Relaxed structures from a DFT study of a free-standing 0.57 nm thick (001) film of TaP (I41md); 4 atomic layers, unlike faces with the top one Ta-terminated

They can include metastable forms, forms that only their symmetry keeps from distorting, and reference structures, such as a clean host or a free molecule. Many lattices were held, and may come from another functional.

A film (2 P and 2 Ta atoms), relaxed in PBEsol:
4
Lattice="3.3248 0 0 0 3.3248 0 0 0 18.8" pbc="T T F"
P 0 1.662 7.566
Ta 1.662 0 8.482
P 1.662 1.662 10.396
Ta 0 0 11.156

A film (2 P and 2 Ta atoms), relaxed in r2SCAN:
4
Lattice="3.3248 0 0 0 3.3248 0 0 0 18.8" pbc="T T F"
P 0 1.662 7.522
Ta 1.662 0 8.483
P 1.662 1.662 10.407
Ta 0 0 11.188

A film (2 P and 2 Ta atoms, net moment 1.6 μB), relaxed in r2SCAN:
4
Lattice="3.3248 0 0 0 3.3248 0 0 0 18.8" pbc="T T F"
P 0 1.662 7.508
Ta 1.662 0 8.477
P 1.662 1.662 10.414
Ta 0 0 11.201
